Relaxed structures from a DFT study of Sb on Al's site in InAl7N8 (Cm)

They can include metastable forms and reference structures, such as a clean host or a free molecule. Learned potentials proposed many of the starting structures, and made any amorphous part.

A periodic cell (Al27In4N32Sb), relaxed in DD-RSH-CAM:
64
Lattice="-5.0701 6.3149 5.4776 5.0701 6.3149 -5.4776 -5.1002 6.3149 -5.4806" pbc="T T T"
In -0.033 12.63 -10.945
Al 0.097 11.021 -8.2
N -0.739 9.507 -7.442
Sb -2.498 12.631 -7.427
Al -2.64 9.448 -7.308
Al -2.64 15.813 -7.308
N -2.998 6.316 -5.475
Al -0.036 6.315 -5.452
N -3.166 9.491 -5.471
In -0.003 9.499 -5.489
N 2.106 9.488 -5.477
N -3.082 12.63 -5.451
N -3.166 15.77 -5.471
N 1.923 6.315 -5.442
Al -5.117 9.459 -5.434
Al -5.117 15.802 -5.434
Al -2.531 7.906 -4.564
N -0.675 7.794 -4.521
Al 2.528 7.92 -4.547
N -5.723 10.915 -4.452
Al -2.552 11.048 -4.511
N -0.665 11.184 -4.464
Al -2.552 14.212 -4.511
N -5.723 14.346 -4.452
N -5.756 7.996 -4.432
N -5.756 17.264 -4.432
N -3.081 4.614 -2.779
N 1.72 4.635 -2.781
N -3.081 8.017 -2.779
N 1.72 7.997 -2.781
Al -0.176 4.733 -2.739
Al -4.974 7.925 -2.723
Al -0.175 7.898 -2.739
Al -5.1 11.024 -2.715
N -3.188 11.055 -2.708
Al -0.019 11.078 -2.713
Al -5.1 14.236 -2.715
N -3.188 14.206 -2.708
N -0.806 6.316 -1.976
N -5.809 9.439 -1.964
N -0.715 12.63 -1.944
Al -2.486 3.122 -1.825
N -0.596 3.12 -1.794
Al -2.827 6.315 -1.815
Al -2.486 9.509 -1.825
N -0.595 9.511 -1.794
Al -7.59 12.63 -1.822
N -5.669 12.63 -1.824
Al -2.601 12.631 -1.822
N -4.854 6.316 -1.749
In -0.127 6.316 -0.022
In -5.073 9.447 -0.011
N -2.964 9.458 0.001
Al -4.927 6.316 0.107
N -3.004 6.316 0.169
Al -7.602 11.04 0.914
Al -2.542 11.026 0.931
Al -2.489 4.715 0.996
N -5.735 7.763 1.013
Al -2.489 7.917 0.996
N -5.745 11.152 0.957
N -3.171 4.759 2.783
Al -5.089 7.868 2.764
N -3.171 7.872 2.783

A periodic cell (Al27In4N32Sb, charge -1, net moment 1 μB), relaxed in DD-RSH-CAM:
64
Lattice="-5.0701 6.3149 5.4776 5.0701 6.3149 -5.4776 -5.1002 6.3149 -5.4806" pbc="T T T"
In -0.042 12.631 -10.942
Al 0.091 11.017 -8.215
Sb -2.428 12.633 -7.598
N -0.742 9.51 -7.441
Al -2.645 9.458 -7.307
Al -2.646 15.804 -7.308
N -3.005 6.316 -5.474
Al -0.037 6.316 -5.461
N 1.907 6.316 -5.468
N -3.161 9.495 -5.464
In 0.005 9.493 -5.487
N 2.111 9.494 -5.471
N -3.161 15.766 -5.465
Al -5.108 9.483 -5.44
Al -5.108 15.779 -5.44
N -3.108 12.63 -5.204
Al -2.541 7.908 -4.565
N -0.688 7.79 -4.528
Al 2.547 7.902 -4.54
N -5.728 8.022 -4.46
N -5.739 10.922 -4.451
Al -2.555 11.057 -4.474
N -0.656 11.167 -4.451
Al -2.555 14.203 -4.474
N -5.739 14.34 -4.45
N -5.728 17.24 -4.459
N -3.086 4.627 -2.774
N 1.702 4.569 -2.832
N -3.086 8.005 -2.774
N 1.701 8.066 -2.834
Al -0.168 4.731 -2.747
Al -4.98 7.929 -2.738
Al -0.168 7.901 -2.747
Al -5.099 11.023 -2.719
N -3.192 11.022 -2.662
Al -0.016 11.073 -2.706
Al -5.099 14.238 -2.719
N -3.192 14.24 -2.662
N -0.801 6.316 -1.973
N -5.812 9.436 -1.964
N -0.722 12.631 -1.945
Al -2.487 3.138 -1.806
N -0.599 3.128 -1.793
N -4.894 6.315 -1.758
Al -2.822 6.316 -1.807
Al -2.488 9.493 -1.805
N -0.6 9.505 -1.792
Al -7.591 12.631 -1.818
N -5.675 12.631 -1.828
Al -2.616 12.631 -1.831
In -0.057 6.316 -0.023
In -5.065 9.453 -0.01
N -2.96 9.454 0.007
Al -4.971 6.316 0.106
N -3.036 6.316 0.163
Al -7.611 11.038 0.912
Al -2.524 11.046 0.938
N -5.758 11.157 0.95
Al -2.496 4.721 0.997
N -5.726 7.779 1.027
Al -2.497 7.911 0.998
N -3.171 4.767 2.794
Al -5.086 7.873 2.772
N -3.171 7.866 2.795

A periodic cell (Al27In4N32Sb, charge -2), relaxed in DD-RSH-CAM:
64
Lattice="-5.0701 6.3149 5.4776 5.0701 6.3149 -5.4776 -5.1002 6.3149 -5.4806" pbc="T T T"
Al 0.004 11.028 -8.198
N -0.754 9.484 -7.434
Sb -2.878 12.629 -7.354
Al -2.645 9.431 -7.334
Al -2.645 15.828 -7.334
N -3.025 6.315 -5.475
In 5.043 6.315 -5.466
N -3.171 9.498 -5.473
In 0.005 9.478 -5.482
N 2.105 9.539 -5.51
N -3.171 15.761 -5.473
Al -0.044 6.315 -5.45
N 1.915 6.315 -5.445
Al -5.123 9.489 -5.436
Al -5.123 15.77 -5.436
N -3.035 12.63 -5.037
Al -2.563 7.903 -4.558
Al 2.526 7.961 -4.576
N -0.709 7.783 -4.528
N -5.768 8.011 -4.463
N -5.739 10.946 -4.462
N -5.739 14.313 -4.462
N -5.768 17.249 -4.463
Al -2.538 11.032 -4.42
N -0.649 11.143 -4.439
Al -2.538 14.227 -4.42
N 1.699 4.411 -2.952
N 1.699 8.218 -2.951
N -3.173 4.607 -2.804
N -3.173 8.022 -2.805
Al -0.15 4.763 -2.736
Al -5.066 7.916 -2.721
Al -0.15 7.867 -2.736
Al -5.101 11.027 -2.725
Al -0.008 11.061 -2.703
Al -5.101 14.232 -2.725
N -3.2 11.008 -2.629
N -3.2 14.252 -2.629
N -1.007 6.315 -2.015
N -5.825 9.461 -1.956
N -0.726 12.63 -1.951
N -0.611 3.136 -1.788
Al -2.504 3.173 -1.824
N -4.939 6.315 -1.759
Al -2.92 6.315 -1.834
Al -2.504 9.457 -1.824
N -0.61 9.494 -1.788
Al -7.589 12.63 -1.81
N -5.67 12.63 -1.82
Al -2.618 12.63 -1.827
In -0.026 6.315 -0.108
N -2.965 9.406 -0.033
In -5.065 9.467 -0.004
Al -5.017 6.315 0.105
N -3.09 6.315 0.163
Al -7.633 11.041 0.92
Al -2.544 10.983 0.901
Al -2.508 4.746 0.987
N -5.719 7.802 1.039
Al -2.508 7.884 0.987
N -5.779 11.161 0.95
N -3.169 4.796 2.796
N -3.169 7.833 2.796
Al -5.078 7.884 2.775

A periodic cell (Al27In4N32Sb, charge -3, net moment 1 μB), relaxed in DD-RSH-CAM:
64
Lattice="-5.0701 6.3149 5.4776 5.0701 6.3149 -5.4776 -5.1002 6.3149 -5.4806" pbc="T T T"
Al -0.061 11.069 -8.168
N -0.733 9.454 -7.439
Sb -2.801 12.194 -7.437
Al -2.633 9.408 -7.347
Al -2.641 15.813 -7.299
N -3.033 6.319 -5.466
N 1.909 6.304 -5.465
In 5.034 6.336 -5.458
N -3.185 9.469 -5.468
In -0.007 9.502 -5.482
N 2.092 9.517 -5.467
Al -0.042 6.323 -5.44
Al -5.132 9.492 -5.429
Al -5.124 15.778 -5.442
N -3.178 15.803 -5.443
N -3.05 12.716 -5.098
Al -2.561 7.904 -4.563
N -0.701 7.8 -4.525
Al 2.502 7.925 -4.494
Al -2.553 11.086 -4.503
N -5.74 14.317 -4.465
N -5.758 17.25 -4.473
N -5.784 8.022 -4.441
N -5.744 10.952 -4.449
N -0.659 11.177 -4.443
Al -2.533 14.274 -4.43
N 1.609 4.096 -3.174
N 1.711 8.2 -2.86
N -3.199 4.647 -2.758
N -3.176 8.025 -2.826
Al -0.102 4.777 -2.713
Al -0.117 7.887 -2.74
Al -5.064 7.955 -2.708
Al -5.095 11.034 -2.717
N -3.19 11.036 -2.683
Al -0.004 11.081 -2.704
Al -5.089 14.227 -2.733
N -3.192 14.27 -2.631
N -0.987 6.371 -1.989
N -5.81 9.489 -1.922
Al -2.491 9.47 -1.889
N -0.721 12.65 -1.95
Al -2.519 3.188 -1.792
N -0.634 3.15 -1.761
Al -2.919 6.351 -1.814
N -0.604 9.518 -1.807
Al -7.582 12.608 -1.796
N -5.661 12.629 -1.812
Al -2.613 12.646 -1.84
N -4.976 6.379 -1.74
In -0.011 6.306 -0.111
N -2.936 9.374 -0.125
In -5.028 9.515 0.043
Al -5.026 6.351 0.111
N -3.099 6.311 0.17
Al -2.531 10.949 0.845
Al -2.514 4.741 1.005
Al -2.509 7.895 0.986
Al -7.652 11.065 0.957
N -5.807 11.199 0.977
N -5.71 7.837 1.055
N -3.165 4.787 2.81
N -3.155 7.779 2.812
Al -5.059 7.917 2.788

A periodic cell (Al27In4N32Sb, charge -4), relaxed in DD-RSH-CAM:
64
Lattice="-5.0701 6.3149 5.4776 5.0701 6.3149 -5.4776 -5.1002 6.3149 -5.4806" pbc="T T T"
Al -0.092 11.06 -8.147
N -0.709 9.415 -7.436
Sb -2.786 12.063 -7.427
Al -2.631 9.452 -7.319
Al -2.651 15.834 -7.313
N -3.044 6.308 -5.457
In 5.022 6.335 -5.453
In 0.006 9.49 -5.472
N 2.104 9.526 -5.485
Al -0.042 6.322 -5.439
N -3.206 9.412 -5.428
Al -5.135 9.488 -5.423
Al -5.132 15.775 -5.445
N -3.181 15.811 -5.444
N -3.034 12.738 -5.098
Al -2.554 11.076 -4.565
N -0.718 7.79 -4.529
Al -2.573 7.882 -4.545
Al 2.488 7.924 -4.47
N -5.735 14.307 -4.469
N -5.76 17.241 -4.47
N -5.794 8.02 -4.431
N -5.744 10.956 -4.448
N -0.654 11.172 -4.44
Al -2.524 14.288 -4.435
N 1.563 4.011 -3.246
N 1.648 8.352 -2.93
N -3.208 4.656 -2.751
N -3.185 8.007 -2.808
Al -0.083 4.778 -2.714
Al -5.078 7.947 -2.696
Al -0.102 7.911 -2.749
Al -5.091 11.029 -2.719
N -3.188 11.035 -2.707
Al 0.008 11.076 -2.703
Al -5.078 14.211 -2.737
N -3.182 14.271 -2.638
N -0.965 6.38 -1.99
N -0.714 12.654 -1.954
N -5.808 9.49 -1.912
Al -2.494 9.474 -1.903
Al -2.606 12.644 -1.859
N -0.637 3.149 -1.756
Al -2.518 3.191 -1.798
Al -2.908 6.351 -1.801
N -0.621 9.534 -1.798
Al -7.575 12.624 -1.782
N -5.653 12.62 -1.809
N -4.99 6.377 -1.723
In 0.024 6.301 -0.123
N -2.922 9.372 -0.145
N -3.166 12.624 -0.007
Al -5.026 6.35 0.121
In -5.007 9.526 0.06
N -3.096 6.319 0.176
Al -2.538 10.963 0.849
Al -2.516 4.741 1.01
Al -2.508 7.911 1
Al -7.662 11.064 0.963
N -5.821 11.205 0.976
N -5.7 7.842 1.061
N -3.155 4.83 2.817
N -3.139 7.786 2.831
Al -5.036 7.933 2.793
